Relaxed point defects in Cu4Si4As4S3Se (Pm)

Each is one defect in a periodic cell, named by the atoms that it adds and removes. Nearby atoms may have rearranged, and its site needn't be the most stable one. Unless it was free, the lattice is the bulk crystal's, which may come from another functional.

One interstitial H atom (As16Cu16HS12Se4Si16, charge +1), relaxed in r2SCAN:
65
Lattice="7.5673 -7.5732 0.001 7.5673 7.5732 0.001 -0.0043 0 10.8488" pbc="T T T"
H 0.954 -0.641 0.834
As 4.822 -1.903 1.145
As 12.357 -1.892 1.153
As 4.809 1.892 1.155
As 12.364 1.889 1.153
Se 8.415 -1.923 1.317
Se 8.412 1.901 1.325
Se 8.386 -5.659 1.409
Se 8.416 5.514 1.447
Si 10.361 -1.9 2.436
Si 2.829 1.893 2.446
Si 10.369 1.882 2.432
Si 2.903 -1.907 2.513
Cu 6.519 -1.885 2.818
Cu 6.515 1.9 2.823
Cu 6.447 -5.654 2.863
Cu 6.452 5.71 2.861
As 10.304 -3.792 3.905
As 2.746 0.006 3.926
As 10.297 -0.006 3.899
As 10.31 3.756 3.928
S 6.577 -3.781 4.104
S 6.59 -0.012 4.079
S 14.141 0.007 4.107
S 6.579 3.782 4.081
Si 4.752 3.781 5.142
Si 4.759 -3.793 5.173
Si 4.775 -0.009 5.154
Si 12.304 -0.004 5.155
Cu 8.469 -3.737 5.448
Cu 8.466 0.045 5.449
Cu 0.895 0.047 5.459
Cu 8.451 3.826 5.458
As 4.785 -1.897 6.62
As 12.328 -1.906 6.596
As 4.806 1.891 6.593
As 12.35 1.88 6.616
S 8.49 -5.66 6.748
S 8.471 5.693 6.747
S 8.474 -1.878 6.751
S 8.482 1.904 6.751
Si 2.736 -1.898 7.804
Si 10.302 -1.892 7.817
Si 2.773 1.911 7.785
Si 10.31 1.884 7.819
Cu 6.648 -5.677 8.139
Cu 6.638 -1.884 8.14
Cu 6.64 1.894 8.137
Cu 6.61 5.647 8.094
As 2.755 0.017 9.238
As 10.291 -3.793 9.271
As 10.262 -0.005 9.285
As 10.297 3.785 9.267
S 6.556 -3.801 9.419
S 6.555 -0.015 9.428
S 14.063 -0.049 9.369
S 6.542 3.769 9.41
Cu 0.792 0.591 10.372
Si 4.75 -3.797 10.523
Si 4.755 0.005 10.536
Si 12.283 0.003 10.533
Si 4.742 3.787 10.528
Cu 8.43 -3.813 10.711
Cu 8.41 0.004 10.742
Cu 8.413 3.777 10.667

One interstitial H atom (As16Cu16HS12Se4Si16, charge -1), loosely relaxed in r2SCAN:
65
Lattice="7.5673 -7.5732 0.001 7.5673 7.5732 0.001 -0.0043 0 10.8488" pbc="T T T"
As 12.362 1.728 1.026
As 4.811 1.907 1.146
As 4.8 -1.92 1.165
Se 8.435 -1.892 1.345
As 12.376 -1.934 1.299
Se 8.414 -5.691 1.367
Se 8.438 1.903 1.358
Se 8.411 5.676 1.369
Si 2.812 -1.898 2.447
Si 2.822 1.899 2.438
Si 10.449 1.877 2.384
Si 10.366 -1.901 2.501
Cu 6.41 -5.673 2.762
Cu 6.519 -1.883 2.825
Cu 6.517 1.91 2.82
Cu 6.528 5.688 2.914
As 10.293 -3.807 3.943
As 2.752 0.003 3.907
As 10.316 0.022 3.917
As 10.339 3.758 3.878
S 6.571 -3.815 4.071
S 6.585 -0.003 4.093
S 14.15 0.025 4.116
S 6.598 3.76 4.136
Si 4.76 -3.789 5.149
Si 4.762 0.008 5.158
Si 12.321 -0.002 5.172
Si 4.754 3.798 5.175
Cu 0.914 0.057 5.447
Cu 8.471 0.056 5.448
Cu 8.527 3.787 5.433
Cu 8.436 -3.766 5.452
As 4.807 -1.894 6.606
As 12.366 -1.888 6.638
As 4.775 1.898 6.63
As 12.333 1.9 6.627
S 8.466 -1.886 6.725
S 8.557 5.677 6.701
S 8.476 -5.668 6.775
S 8.462 1.911 6.772
Si 2.782 -1.881 7.826
Si 10.283 -1.861 7.829
Si 2.738 1.909 7.848
Si 10.292 1.917 7.842
Cu 6.64 -1.888 8.14
Cu 6.756 5.709 8.078
Cu 6.618 -5.637 8.153
Cu 6.611 1.929 8.172
As 10.268 -3.77 9.299
As 2.725 0.003 9.299
As 10.199 0.032 9.275
As 10.299 3.809 9.297
S 6.533 -0.013 9.426
S 14.203 0.008 9.386
S 6.571 3.806 9.439
S 6.553 -3.781 9.452
H 12.21 -1.755 9.528
Si 12.302 -0.432 10.277
Si 4.743 3.868 10.543
Si 4.749 -3.852 10.575
Si 4.742 -0.007 10.559
Cu 0.867 0.014 10.748
Cu 8.365 0.045 10.745
Cu 8.432 3.806 10.737
Cu 8.418 -3.788 10.751

One interstitial H atom (As16Cu16HS12Se4Si16, atomic moments summing to 0.6 μB), loosely relaxed in r2SCAN:
65
Lattice="7.5673 -7.5732 0.001 7.5673 7.5732 0.001 -0.0043 0 10.8488" pbc="T T T"
As 4.784 -1.886 1.132
As 4.826 1.902 1.135
As 12.391 1.907 1.139
As 12.359 -1.883 1.155
Se 8.438 -5.686 1.298
Se 8.457 1.887 1.273
Se 8.384 5.641 1.253
Se 8.375 -1.9 1.352
Si 2.75 -1.891 2.384
Si 10.352 -1.883 2.418
Si 2.821 1.894 2.406
Si 10.391 1.909 2.413
Cu 6.532 -5.672 2.795
Cu 6.565 1.989 2.758
Cu 6.517 5.688 2.798
Cu 6.425 -1.833 2.906
As 10.331 -3.78 3.868
As 2.757 -0.013 3.853
As 10.35 0.011 3.879
As 10.324 3.788 3.88
S 6.627 -3.827 4.089
S 14.195 -0.01 4.056
S 6.754 0.149 4.085
S 6.6 3.802 4.093
Si 4.912 -0.802 4.482
Si 4.779 -3.828 5.142
Si 12.364 -0.02 5.111
Si 4.756 3.801 5.135
Cu 8.516 -3.767 5.429
Cu 0.921 0.06 5.425
Cu 8.492 3.833 5.432
Cu 8.571 0.027 5.48
As 4.544 1.737 6.283
As 4.838 -1.946 6.568
As 12.377 -1.89 6.575
As 12.398 1.847 6.573
S 8.525 -1.897 6.741
S 8.522 5.704 6.727
S 8.494 -5.665 6.755
S 8.543 1.913 6.76
H 5.661 2.03 7.354
Si 2.798 -1.863 7.775
Si 10.356 -1.878 7.806
Si 2.763 1.948 7.81
Si 10.39 1.897 7.804
Cu 6.646 -5.67 8.126
Cu 6.663 -1.905 8.1
Cu 6.659 5.735 8.079
Cu 7.059 1.91 8.476
As 2.735 0.026 9.25
As 10.33 3.805 9.239
As 10.294 -3.752 9.284
As 10.313 0.006 9.271
S 6.582 -3.798 9.406
S 6.564 -0.061 9.411
S 14.134 -0.003 9.408
S 6.549 3.851 9.406
Si 4.773 -3.776 10.505
Si 4.745 0.007 10.512
Si 12.335 0.009 10.523
Si 4.746 3.802 10.528
Cu 8.445 3.769 10.641
Cu 8.435 -3.751 10.717
Cu 0.865 0.014 10.695
Cu 8.436 -0.022 10.703
